Relaxed structures from a DFT study of S substituting for Al at the coincidence interface of Al-terminated θ-CuAl2(001) with two sheets of graphene

They can include metastable forms and reference structures, such as a clean host or a free molecule. Learned potentials proposed many of the starting structures, and made any amorphous part.

A periodic cell (Al59C80Cu30S), relaxed in r2SCAN+rVV10 with the first 58 atoms held:
170
Lattice="5.9905 5.9905 0 -11.981 5.9905 0 -0.4196 -0.4196 19.7198" pbc="T T T"
C -1.664 1.918 14.944
C -3.055 2.309 14.935
C 0.729 2.502 14.941
C -0.66 2.914 14.92
C -5.859 3.106 14.927
C -7.25 3.51 14.918
C -1.061 4.307 14.917
C -2.451 4.716 14.936
C -7.655 4.902 14.927
C -9.041 5.315 14.938
C -0.06 5.302 14.94
C -5.254 5.507 14.93
C 3.722 5.499 14.941
C 2.335 5.91 14.925
C -2.864 6.102 14.932
C -4.254 6.506 14.918
C -9.45 6.704 14.92
C -10.842 7.105 14.925
C 1.934 7.302 14.92
C -8.452 7.706 14.935
C 0.545 7.71 14.938
C -4.659 7.897 14.932
C -6.044 8.309 14.936
C -2.257 8.504 14.942
C -8.843 9.097 14.944
C -6.454 9.7 14.917
C -7.846 10.1 14.92
C -5.459 10.701 14.94
C -1.261 0.516 14.996
C 1.737 3.51 14.996
C -3.456 3.708 14.985
C -4.858 4.113 14.963
C 1.332 4.911 14.953
C -6.648 5.902 14.963
C -11.84 6.102 14.953
C -0.46 6.701 14.998
C -1.862 7.109 14.981
C -7.053 7.305 14.985
C -3.652 8.898 14.981
C -4.059 10.301 14.998
Cu -1.098 0.675 17.244
Cu 1.895 3.673 17.244
Cu -3.961 3.789 17.232
Cu -6.971 6.799 17.232
Cu -0.973 6.787 17.231
Cu -3.974 9.788 17.231
Al -3.086 1.701 18.49
Al -6.033 2.825 18.484
Al -0.11 2.755 18.494
Al -7.935 4.728 18.484
Al -1.942 4.727 18.487
Al 3.975 4.66 18.494
Al -10.982 5.792 18.486
Al -4.933 5.828 18.483
Al 1.022 5.769 18.486
Al -9.06 7.675 18.49
Al -3.03 7.73 18.478
Al -6.034 8.819 18.487
Al 1.438 2.108 1.1
Al -1.55 3.213 1.084
Al -5.631 5.13 1.062
Al 0.342 5.112 1.099
Al -8.631 6.227 1.08
Al -2.635 6.231 1.085
Al 3.321 6.2 1.093
Al -4.526 8.127 1.081
Al 1.463 8.12 1.085
Al -7.556 9.214 1.085
Al -1.529 9.229 1.101
Al -5.647 11.096 1.099
Cu -6.587 7.175 2.241
Cu -0.615 1.167 2.268
Cu -3.589 4.173 2.256
Cu 2.381 4.161 2.292
Cu -0.582 7.166 2.261
Cu -3.586 10.174 2.272
Al -2.642 2.135 3.45
Al -7.542 5.119 3.444
Al -1.551 5.129 3.432
Al -4.543 6.202 3.411
Al -8.644 8.122 3.447
Al -5.62 9.225 3.426
Al -5.62 3.197 3.457
Al 0.35 3.199 3.47
Al 4.409 5.13 3.473
Al -10.555 6.204 3.469
Al 1.437 6.192 3.475
Al -2.62 8.122 3.452
Cu -0.625 1.172 4.645
Cu -3.583 4.164 4.644
Cu -6.591 7.17 4.585
Cu 2.387 4.166 4.694
Cu -0.587 7.134 4.654
Cu -3.58 10.155 4.677
Al -4.504 8.093 5.722
Al -4.544 2.125 5.806
Al 1.397 2.135 5.819
Al -1.52 3.219 5.801
Al -5.624 5.075 5.795
Al -8.674 6.219 5.799
Al -2.646 6.201 5.759
Al -1.545 9.149 5.826
Al -7.529 9.26 5.802
Al -5.601 11.143 5.81
Al 0.362 5.125 5.864
Al 3.361 6.211 5.87
Cu -6.564 7.162 6.853
Cu -0.613 1.181 7.124
Cu -3.57 4.199 7.055
Cu -0.601 7.173 7.124
Cu -3.51 10.141 7.149
Cu 2.428 4.188 7.17
Al -2.872 7.824 7.935
Al -2.665 2.196 8.111
Al -5.568 3.198 8.104
Al 0.317 3.259 8.104
Al 4.608 5.018 8.055
Al -7.375 5.051 8.07
Al -1.537 5.098 8.091
Al -10.562 6.179 8.118
Al 1.499 6.305 8.101
Al -8.814 8.075 8.108
Al -5.545 9.155 8.116
S -6.831 7.259 9.027
C -2.98 2.315 11.648
C -1.977 3.318 11.649
C 0.015 5.31 11.647
C -1.378 5.715 11.645
C 1.019 6.313 11.643
C 0.613 7.707 11.648
C -1.183 0.517 11.672
C -2.575 0.921 11.658
C -0.179 1.521 11.67
C -4.374 2.72 11.656
C -0.584 2.914 11.657
C -7.174 3.514 11.69
C 1.813 3.513 11.69
C -8.566 3.917 11.695
C 0.42 3.917 11.662
C -4.778 4.113 11.688
C -6.171 4.517 11.723
C 2.816 4.516 11.688
C -2.382 4.712 11.652
C -3.775 5.116 11.682
C -8.97 5.311 11.717
C -10.364 5.715 11.696
C 2.413 5.908 11.659
C -4.18 6.508 11.714
C -10.769 7.108 11.693
C -1.783 7.109 11.658
C -3.176 7.512 11.684
C -9.764 8.11 11.716
C -0.78 8.112 11.659
C -3.579 8.905 11.696
C -4.973 9.308 11.72
C -7.772 10.101 11.716
C -5.377 10.702 11.701
C -6.769 11.106 11.696
C -6.574 5.908 11.783
C -7.968 6.312 11.772
C -5.57 6.911 11.781
C -8.372 7.706 11.77
C -5.975 8.305 11.777
C -7.369 8.71 11.771
Cu -1.041 0.727 19.607
Cu 1.946 3.728 19.61
Cu -3.998 3.766 19.586
Cu -6.994 6.766 19.582
Cu -1.005 6.764 19.596
Cu -3.996 9.755 19.598

A periodic cell (Al59C80Cu30S), relaxed in r2SCAN+rVV10 with the first 58 atoms held:
170
Lattice="5.9905 5.9905 0 -11.981 5.9905 0 -0.4196 -0.4196 19.7198" pbc="T T T"
C -1.664 1.918 14.944
C -3.055 2.309 14.935
C 0.729 2.502 14.941
C -0.66 2.914 14.92
C -5.859 3.106 14.927
C -7.25 3.51 14.918
C -1.061 4.307 14.917
C -2.451 4.716 14.936
C -7.655 4.902 14.927
C -9.041 5.315 14.938
C -0.06 5.302 14.94
C -5.254 5.507 14.93
C 3.722 5.499 14.941
C 2.335 5.91 14.925
C -2.864 6.102 14.932
C -4.254 6.506 14.918
C -9.45 6.704 14.92
C -10.842 7.105 14.925
C 1.934 7.302 14.92
C -8.452 7.706 14.935
C 0.545 7.71 14.938
C -4.659 7.897 14.932
C -6.044 8.309 14.936
C -2.257 8.504 14.942
C -8.843 9.097 14.944
C -6.454 9.7 14.917
C -7.846 10.1 14.92
C -5.459 10.701 14.94
C -1.261 0.516 14.996
C 1.737 3.51 14.996
C -3.456 3.708 14.985
C -4.858 4.113 14.963
C 1.332 4.911 14.953
C -6.648 5.902 14.963
C -11.84 6.102 14.953
C -0.46 6.701 14.998
C -1.862 7.109 14.981
C -7.053 7.305 14.985
C -3.652 8.898 14.981
C -4.059 10.301 14.998
Cu -1.098 0.675 17.244
Cu 1.895 3.673 17.244
Cu -3.961 3.789 17.232
Cu -6.971 6.799 17.232
Cu -0.973 6.787 17.231
Cu -3.974 9.788 17.231
Al -3.086 1.701 18.49
Al -6.033 2.825 18.484
Al -0.11 2.755 18.494
Al -7.935 4.728 18.484
Al -1.942 4.727 18.487
Al 3.975 4.66 18.494
Al -10.982 5.792 18.486
Al -4.933 5.828 18.483
Al 1.022 5.769 18.486
Al -9.06 7.675 18.49
Al -3.03 7.73 18.478
Al -6.034 8.819 18.487
Al 1.438 2.109 1.099
Al -1.541 3.216 1.087
Al -5.631 5.131 1.083
Al 0.345 5.122 1.094
Al -8.626 6.233 1.08
Al -2.635 6.228 1.084
Al 3.338 6.213 1.097
Al -4.529 8.121 1.084
Al 1.466 8.116 1.089
Al -7.536 9.216 1.092
Al -1.53 9.23 1.078
Al -5.643 11.12 1.095
Cu -3.587 10.179 2.245
Cu -0.603 1.179 2.293
Cu -3.58 4.172 2.259
Cu 2.393 4.17 2.269
Cu -6.584 7.174 2.27
Cu -0.584 7.177 2.257
Al -7.523 5.139 3.443
Al -1.546 5.136 3.425
Al -10.54 6.235 3.448
Al -4.538 6.204 3.449
Al -2.619 8.131 3.412
Al -5.641 9.205 3.429
Al -2.619 2.141 3.474
Al -5.605 3.215 3.459
Al 0.367 3.216 3.468
Al 4.426 5.151 3.478
Al 1.444 6.219 3.45
Al -8.616 8.138 3.47
Cu 2.399 4.201 4.646
Cu -0.586 7.166 4.643
Cu -3.586 10.176 4.589
Cu -0.593 1.188 4.697
Cu -3.551 4.168 4.65
Cu -6.571 7.163 4.677
Al -4.514 8.089 5.725
Al -4.539 2.134 5.804
Al 1.444 2.182 5.824
Al -5.561 5.135 5.829
Al 0.359 5.11 5.805
Al -2.624 6.228 5.754
Al -8.62 6.264 5.803
Al -7.563 9.183 5.81
Al -1.481 9.213 5.795
Al -5.683 11.107 5.802
Al -1.544 3.217 5.866
Al 3.352 6.207 5.868
Cu -3.579 10.142 6.856
Cu -3.59 4.184 7.122
Cu 2.402 4.196 7.124
Cu -0.623 7.159 7.055
Cu -0.611 1.158 7.174
Cu -6.559 7.094 7.154
Al -4.231 6.457 7.946
Al -2.743 2.075 8.095
Al -5.607 3.161 8.104
Al 0.318 3.276 8.103
Al -7.453 4.971 8.079
Al 4.558 4.967 8.053
Al -1.519 5.132 8.096
Al 1.368 6.236 8.119
Al -10.488 6.408 8.117
Al -8.591 8.157 8.12
Al -5.574 9.126 8.117
S -3.668 10.42 9.027
C -3.031 2.381 11.645
C -4.426 2.786 11.65
C -2.028 3.384 11.644
C -2.433 4.778 11.642
C -1.429 5.782 11.649
C 0.967 6.38 11.645
C -1.234 0.584 11.684
C -2.627 0.987 11.659
C 1.162 1.183 11.717
C -0.231 1.587 11.686
C 2.165 2.187 11.699
C -0.635 2.98 11.66
C -7.226 3.58 11.731
C 1.761 3.579 11.672
C 0.368 3.983 11.659
C -4.83 4.179 11.662
C 4.157 4.178 11.682
C -6.222 4.583 11.699
C 2.765 4.582 11.664
C -3.826 5.182 11.652
C 5.161 5.181 11.703
C -0.036 5.376 11.65
C -6.626 5.976 11.701
C 2.361 5.975 11.652
C -8.02 6.378 11.73
C -4.23 6.575 11.674
C -5.623 6.978 11.686
C -1.834 7.175 11.682
C -3.226 7.579 11.708
C -8.423 7.773 11.701
C 0.562 7.774 11.656
C -0.831 8.178 11.689
C -6.026 8.372 11.702
C -7.42 8.776 11.688
C -8.616 3.982 11.793
C -9.021 5.377 11.79
C -10.415 5.781 11.771
C -3.629 8.969 11.773
C -5.023 9.374 11.753
C -5.427 10.768 11.755
Cu -1.039 0.736 19.609
Cu 1.955 3.73 19.608
Cu -3.999 3.766 19.591
Cu -6.992 6.763 19.594
Cu -1.003 6.763 19.59
Cu -4 9.755 19.587

A periodic cell (Al59C80Cu30S), relaxed in r2SCAN+rVV10 with the first 58 atoms held:
170
Lattice="5.9905 5.9905 0 -11.981 5.9905 0 -0.4196 -0.4196 19.7198" pbc="T T T"
C -1.664 1.918 14.944
C -3.055 2.309 14.935
C 0.729 2.502 14.941
C -0.66 2.914 14.92
C -5.859 3.106 14.927
C -7.25 3.51 14.918
C -1.061 4.307 14.917
C -2.451 4.716 14.936
C -7.655 4.902 14.927
C -9.041 5.315 14.938
C -0.06 5.302 14.94
C -5.254 5.507 14.93
C 3.722 5.499 14.941
C 2.335 5.91 14.925
C -2.864 6.102 14.932
C -4.254 6.506 14.918
C -9.45 6.704 14.92
C -10.842 7.105 14.925
C 1.934 7.302 14.92
C -8.452 7.706 14.935
C 0.545 7.71 14.938
C -4.659 7.897 14.932
C -6.044 8.309 14.936
C -2.257 8.504 14.942
C -8.843 9.097 14.944
C -6.454 9.7 14.917
C -7.846 10.1 14.92
C -5.459 10.701 14.94
C -1.261 0.516 14.996
C 1.737 3.51 14.996
C -3.456 3.708 14.985
C -4.858 4.113 14.963
C 1.332 4.911 14.953
C -6.648 5.902 14.963
C -11.84 6.102 14.953
C -0.46 6.701 14.998
C -1.862 7.109 14.981
C -7.053 7.305 14.985
C -3.652 8.898 14.981
C -4.059 10.301 14.998
Cu -1.098 0.675 17.244
Cu 1.895 3.673 17.244
Cu -3.961 3.789 17.232
Cu -6.971 6.799 17.232
Cu -0.973 6.787 17.231
Cu -3.974 9.788 17.231
Al -3.086 1.701 18.49
Al -6.033 2.825 18.484
Al -0.11 2.755 18.494
Al -7.935 4.728 18.484
Al -1.942 4.727 18.487
Al 3.975 4.66 18.494
Al -10.982 5.792 18.486
Al -4.933 5.828 18.483
Al 1.022 5.769 18.486
Al -9.06 7.675 18.49
Al -3.03 7.73 18.478
Al -6.034 8.819 18.487
Al 1.431 2.114 1.1
Al -1.545 3.221 1.088
Al -5.63 5.131 1.078
Al 0.335 5.124 1.092
Al -8.628 6.234 1.077
Al -2.634 6.228 1.101
Al 3.326 6.221 1.087
Al -4.53 8.119 1.078
Al 1.453 8.126 1.099
Al -7.535 9.219 1.081
Al -1.528 9.221 1.09
Al -5.646 11.111 1.087
Cu -3.589 10.172 2.247
Cu -0.615 1.178 2.274
Cu -3.583 4.177 2.274
Cu 2.388 4.175 2.251
Cu -6.582 7.176 2.262
Cu -0.591 7.172 2.283
Al 0.339 3.228 3.449
Al -7.532 5.147 3.427
Al -10.553 6.23 3.435
Al -4.547 6.205 3.45
Al 1.435 6.226 3.448
Al -8.629 8.138 3.441
Al -2.623 8.125 3.437
Al -5.638 9.209 3.436
Al -2.628 2.148 3.467
Al -5.612 3.212 3.47
Al -1.562 5.147 3.481
Al 4.419 5.145 3.459
Cu 2.371 4.2 4.612
Cu -3.595 10.19 4.591
Cu -0.598 1.19 4.667
Cu -3.586 4.165 4.678
Cu -6.59 7.182 4.652
Cu -0.582 7.183 4.696
Al -1.51 9.256 5.745
Al 1.46 2.152 5.774
Al -1.539 3.225 5.837
Al 0.351 5.124 5.816
Al -5.625 5.164 5.792
Al -2.615 6.199 5.834
Al 3.354 6.21 5.818
Al -8.588 6.254 5.839
Al -4.525 8.082 5.772
Al -7.588 9.21 5.774
Al -5.695 11.112 5.795
Al -4.525 2.148 5.891
Cu -3.591 10.169 6.857
Cu -0.545 1.155 7.127
Cu 2.385 4.166 7.065
Cu -6.543 7.172 7.089
Cu -3.575 4.168 7.159
Cu -0.57 7.215 7.158
Al -5.849 3.505 7.95
Al -2.635 2.059 8.09
Al 0.345 3.246 8.082
Al -1.492 5.111 8.113
Al 4.395 5.125 8.104
Al 1.493 6.219 8.092
Al -10.402 6.293 8.059
Al -4.436 6.296 8.062
Al -8.607 8.154 8.092
Al -2.619 8.156 8.107
Al -5.827 9.214 8.116
S -3.86 10.072 9.03
C -2.967 2.414 11.643
C -4.361 2.819 11.641
C -1.963 3.417 11.644
C -4.765 4.212 11.65
C -2.368 4.81 11.645
C 1.032 6.413 11.646
C -1.17 0.617 11.69
C -2.562 1.02 11.663
C -0.166 1.62 11.684
C -0.571 3.013 11.659
C -7.162 3.613 11.715
C 1.826 3.612 11.671
C 0.433 4.016 11.659
C -6.158 4.616 11.677
C 2.829 4.615 11.671
C -3.762 5.215 11.654
C 0.029 5.409 11.652
C -1.365 5.814 11.655
C -6.562 6.009 11.685
C 2.426 6.008 11.658
C -7.955 6.412 11.707
C -4.166 6.608 11.69
C -5.558 7.012 11.691
C -10.755 7.206 11.707
C -1.769 7.208 11.692
C -3.162 7.612 11.732
C -8.359 7.806 11.691
C 0.626 7.807 11.651
C -9.752 8.21 11.69
C -0.766 8.211 11.686
C -5.961 8.406 11.721
C -7.356 8.81 11.697
C -7.76 10.202 11.697
C -6.755 11.205 11.718
C -8.552 4.016 11.783
C -8.956 5.41 11.761
C -10.35 5.814 11.757
C -3.565 9.003 11.798
C -4.959 9.408 11.785
C -5.363 10.802 11.769
Cu -1.041 0.734 19.604
Cu 1.951 3.729 19.601
Cu -3.998 3.767 19.597
Cu -6.995 6.762 19.592
Cu -1.007 6.762 19.598
Cu -3.996 9.755 19.591

A periodic cell (Al59C80Cu30S), relaxed in r2SCAN+rVV10 with the first 58 atoms held:
170
Lattice="5.9905 5.9905 0 -11.981 5.9905 0 -0.4196 -0.4196 19.7198" pbc="T T T"
C -1.664 1.918 14.944
C -3.055 2.309 14.935
C 0.729 2.502 14.941
C -0.66 2.914 14.92
C -5.859 3.106 14.927
C -7.25 3.51 14.918
C -1.061 4.307 14.917
C -2.451 4.716 14.936
C -7.655 4.902 14.927
C -9.041 5.315 14.938
C -0.06 5.302 14.94
C -5.254 5.507 14.93
C 3.722 5.499 14.941
C 2.335 5.91 14.925
C -2.864 6.102 14.932
C -4.254 6.506 14.918
C -9.45 6.704 14.92
C -10.842 7.105 14.925
C 1.934 7.302 14.92
C -8.452 7.706 14.935
C 0.545 7.71 14.938
C -4.659 7.897 14.932
C -6.044 8.309 14.936
C -2.257 8.504 14.942
C -8.843 9.097 14.944
C -6.454 9.7 14.917
C -7.846 10.1 14.92
C -5.459 10.701 14.94
C -1.261 0.516 14.996
C 1.737 3.51 14.996
C -3.456 3.708 14.985
C -4.858 4.113 14.963
C 1.332 4.911 14.953
C -6.648 5.902 14.963
C -11.84 6.102 14.953
C -0.46 6.701 14.998
C -1.862 7.109 14.981
C -7.053 7.305 14.985
C -3.652 8.898 14.981
C -4.059 10.301 14.998
Cu -1.098 0.675 17.244
Cu 1.895 3.673 17.244
Cu -3.961 3.789 17.232
Cu -6.971 6.799 17.232
Cu -0.973 6.787 17.231
Cu -3.974 9.788 17.231
Al -3.086 1.701 18.49
Al -6.033 2.825 18.484
Al -0.11 2.755 18.494
Al -7.935 4.728 18.484
Al -1.942 4.727 18.487
Al 3.975 4.66 18.494
Al -10.982 5.792 18.486
Al -4.933 5.828 18.483
Al 1.022 5.769 18.486
Al -9.06 7.675 18.49
Al -3.03 7.73 18.478
Al -6.034 8.819 18.487
Al 1.434 2.107 1.101
Al -1.55 3.214 1.088
Al -5.627 5.13 1.07
Al 0.339 5.118 1.104
Al -8.636 6.231 1.08
Al -2.635 6.226 1.091
Al 3.317 6.201 1.103
Al -4.517 8.132 1.084
Al 1.456 8.12 1.092
Al -7.548 9.22 1.083
Al -1.535 9.223 1.109
Al -5.643 11.099 1.093
Cu -6.57 7.184 2.234
Cu -0.622 1.161 2.278
Cu -3.586 4.175 2.264
Cu 2.379 4.161 2.292
Cu -0.592 7.169 2.293
Cu -3.587 10.173 2.295
Al -7.527 5.131 3.408
Al -10.56 6.207 3.447
Al -4.519 6.22 3.424
Al -8.632 8.123 3.439
Al -2.657 2.124 3.451
Al -5.613 3.197 3.473
Al 0.346 3.199 3.457
Al -1.56 5.137 3.468
Al 4.405 5.119 3.487
Al 1.423 6.185 3.493
Al -2.617 8.154 3.491
Al -5.619 9.225 3.451
Cu -3.593 4.168 4.643
Cu -6.558 7.174 4.592
Cu -0.638 1.167 4.663
Cu 2.363 4.147 4.706
Cu -0.612 7.169 4.69
Cu -3.598 10.179 4.709
Al -8.622 6.243 5.662
Al -4.564 2.128 5.843
Al 1.4 2.083 5.777
Al -1.572 3.233 5.807
Al -5.648 5.103 5.751
Al -2.662 6.206 5.824
Al 3.312 6.191 5.846
Al -4.556 8.115 5.816
Al -7.549 9.21 5.803
Al 0.339 5.124 5.865
Al -1.552 9.222 5.893
Al -5.658 11.138 5.873
Cu -6.623 7.165 7.002
Cu -0.643 1.186 7.08
Cu -3.616 4.157 7.086
Cu -0.61 7.164 7.147
Cu -3.62 10.167 7.141
Cu 2.392 4.085 7.199
Al -8.892 7.781 7.849
Al -2.788 7.971 8.048
Al -2.661 2.105 8.105
Al -5.67 3.26 8.093
Al 0.214 3.278 8.055
Al -1.6 5.134 8.121
Al 4.498 5.081 8.082
Al -7.407 5.168 8.127
Al -4.647 6.155 8.093
Al 1.49 6.232 8.113
Al -5.718 9.161 8.084
S -9.492 5.784 8.824
C -2.587 0.945 11.644
C -2.991 2.338 11.634
C -4.386 2.744 11.637
C -0.595 2.937 11.648
C -1.988 3.342 11.635
C 0.408 3.941 11.643
C 2.805 4.54 11.642
C -2.393 4.735 11.629
C -3.787 5.14 11.642
C 0.004 5.334 11.632
C -1.389 5.739 11.629
C 2.401 5.932 11.635
C 1.007 6.337 11.627
C -1.794 7.133 11.649
C 0.602 7.732 11.636
C -7.784 10.126 11.65
C -1.194 0.541 11.664
C -0.19 1.544 11.672
C -7.186 3.539 11.689
C 1.801 3.536 11.652
C -8.578 3.944 11.719
C -4.79 4.137 11.654
C -6.182 4.541 11.685
C -10.376 5.739 11.746
C -6.587 5.934 11.691
C -7.979 6.337 11.726
C -4.19 6.533 11.651
C -5.583 6.937 11.661
C -10.78 7.13 11.708
C -3.187 7.537 11.66
C -8.383 7.729 11.687
C -9.777 8.134 11.682
C -0.791 8.136 11.655
C -5.987 8.33 11.656
C -7.38 8.733 11.658
C -3.59 8.93 11.685
C -4.983 9.335 11.675
C -5.387 10.728 11.703
C -6.78 11.13 11.668
C -8.982 5.335 11.759
Cu -1.044 0.729 19.61
Cu 1.949 3.728 19.611
Cu -3.999 3.765 19.594
Cu -6.991 6.767 19.583
Cu -1.003 6.763 19.614
Cu -3.994 9.756 19.603

A periodic cell (Al60C80Cu30), relaxed in r2SCAN+rVV10 with the first 58 atoms held:
170
Lattice="5.9905 5.9905 0 -11.981 5.9905 0 -0.4196 -0.4196 19.7198" pbc="T T T"
C -1.664 1.918 14.944
C -3.055 2.309 14.935
C 0.729 2.502 14.941
C -0.66 2.914 14.92
C -5.859 3.106 14.927
C -7.25 3.51 14.918
C -1.061 4.307 14.917
C -2.451 4.716 14.936
C -7.655 4.902 14.927
C -9.041 5.315 14.938
C -0.06 5.302 14.94
C -5.254 5.507 14.93
C 3.722 5.499 14.941
C 2.335 5.91 14.925
C -2.864 6.102 14.932
C -4.254 6.506 14.918
C -9.45 6.704 14.92
C -10.842 7.105 14.925
C 1.934 7.302 14.92
C -8.452 7.706 14.935
C 0.545 7.71 14.938
C -4.659 7.897 14.932
C -6.044 8.309 14.936
C -2.257 8.504 14.942
C -8.843 9.097 14.944
C -6.454 9.7 14.917
C -7.846 10.1 14.92
C -5.459 10.701 14.94
C -1.261 0.516 14.996
C 1.737 3.51 14.996
C -3.456 3.708 14.985
C -4.858 4.113 14.963
C 1.332 4.911 14.953
C -6.648 5.902 14.963
C -11.84 6.102 14.953
C -0.46 6.701 14.998
C -1.862 7.109 14.981
C -7.053 7.305 14.985
C -3.652 8.898 14.981
C -4.059 10.301 14.998
Cu -1.098 0.675 17.244
Cu 1.895 3.673 17.244
Cu -3.961 3.789 17.232
Cu -6.971 6.799 17.232
Cu -0.973 6.787 17.231
Cu -3.974 9.788 17.231
Al -3.086 1.701 18.49
Al -6.033 2.825 18.484
Al -0.11 2.755 18.494
Al -7.935 4.728 18.484
Al -1.942 4.727 18.487
Al 3.975 4.66 18.494
Al -10.982 5.792 18.486
Al -4.933 5.828 18.483
Al 1.022 5.769 18.486
Al -9.06 7.675 18.49
Al -3.03 7.73 18.478
Al -6.034 8.819 18.487
Al 1.437 2.11 1.112
Al -1.544 3.214 1.099
Al -5.629 5.135 1.088
Al 0.343 5.12 1.11
Al -8.627 6.228 1.101
Al -2.636 6.231 1.099
Al 3.331 6.205 1.113
Al -4.53 8.127 1.101
Al 1.46 8.124 1.099
Al -7.542 9.213 1.1
Al -1.532 9.227 1.106
Al -5.641 11.105 1.111
Cu -0.605 1.17 2.301
Cu -3.584 4.179 2.282
Cu 2.392 4.162 2.3
Cu -6.581 7.176 2.286
Cu -0.588 7.174 2.287
Cu -3.586 10.172 2.292
Al -2.627 2.142 3.477
Al -5.619 3.215 3.47
Al 0.366 3.2 3.492
Al -7.547 5.145 3.476
Al -1.551 5.14 3.471
Al 4.425 5.135 3.491
Al -10.547 6.205 3.482
Al -4.55 6.209 3.464
Al 1.438 6.202 3.477
Al -8.617 8.132 3.48
Al -2.622 8.139 3.47
Al -5.618 9.205 3.477
Cu -0.595 1.175 4.702
Cu -3.586 4.177 4.674
Cu 2.397 4.173 4.7
Cu -6.582 7.172 4.681
Cu -0.593 7.173 4.68
Cu -3.586 10.166 4.69
Al -4.531 2.125 5.832
Al -1.537 3.229 5.844
Al -5.638 5.12 5.828
Al 0.348 5.127 5.848
Al -8.631 6.225 5.848
Al -2.643 6.224 5.831
Al -4.534 8.117 5.841
Al -7.527 9.22 5.846
Al -1.534 9.22 5.843
Al 1.452 2.129 5.866
Al 3.351 6.218 5.863
Al -5.633 11.113 5.857
Cu -3.587 4.174 7.115
Cu -6.581 7.168 7.128
Cu -0.596 7.176 7.126
Cu -3.58 10.164 7.141
Cu -0.591 1.182 7.162
Cu 2.4 4.179 7.157
Al -2.68 2.108 8.097
Al -5.644 3.243 8.094
Al 0.294 3.29 8.095
Al -7.481 5.088 8.088
Al -1.545 5.128 8.109
Al 4.499 5.074 8.101
Al -4.516 6.231 8.088
Al -10.478 6.253 8.104
Al 1.474 6.262 8.101
Al -8.646 8.094 8.106
Al -2.684 8.072 8.079
Al -5.645 9.226 8.108
C -1.224 0.548 11.62
C -2.616 0.951 11.617
C -0.221 1.552 11.618
C -3.021 2.344 11.609
C -4.415 2.75 11.609
C -0.625 2.944 11.615
C -2.017 3.348 11.609
C -7.214 3.543 11.624
C 1.772 3.543 11.62
C -8.606 3.947 11.617
C 0.379 3.947 11.617
C -4.819 4.143 11.618
C -6.211 4.546 11.627
C 2.775 4.546 11.618
C -2.422 4.741 11.606
C -3.815 5.146 11.614
C -9.011 5.34 11.609
C -0.025 5.34 11.612
C -10.405 5.745 11.607
C -1.418 5.745 11.606
C -6.615 5.939 11.619
C 2.372 5.939 11.614
C -8.008 6.343 11.61
C 0.978 6.343 11.606
C -4.219 6.538 11.618
C -5.612 6.942 11.614
C -10.809 7.139 11.615
C -1.823 7.138 11.617
C -3.215 7.542 11.623
C -8.413 7.737 11.61
C 0.573 7.737 11.608
C -9.806 8.141 11.618
C -0.82 8.141 11.617
C -6.017 8.335 11.607
C -7.409 8.74 11.61
C -3.619 8.934 11.617
C -5.013 9.339 11.607
C -7.814 10.133 11.616
C -5.417 10.732 11.612
C -6.81 11.136 11.617
Cu -1.041 0.73 19.621
Cu 1.951 3.73 19.622
Cu -3.997 3.767 19.605
Cu -6.994 6.763 19.606
Cu -1.004 6.763 19.61
Cu -3.997 9.756 19.612
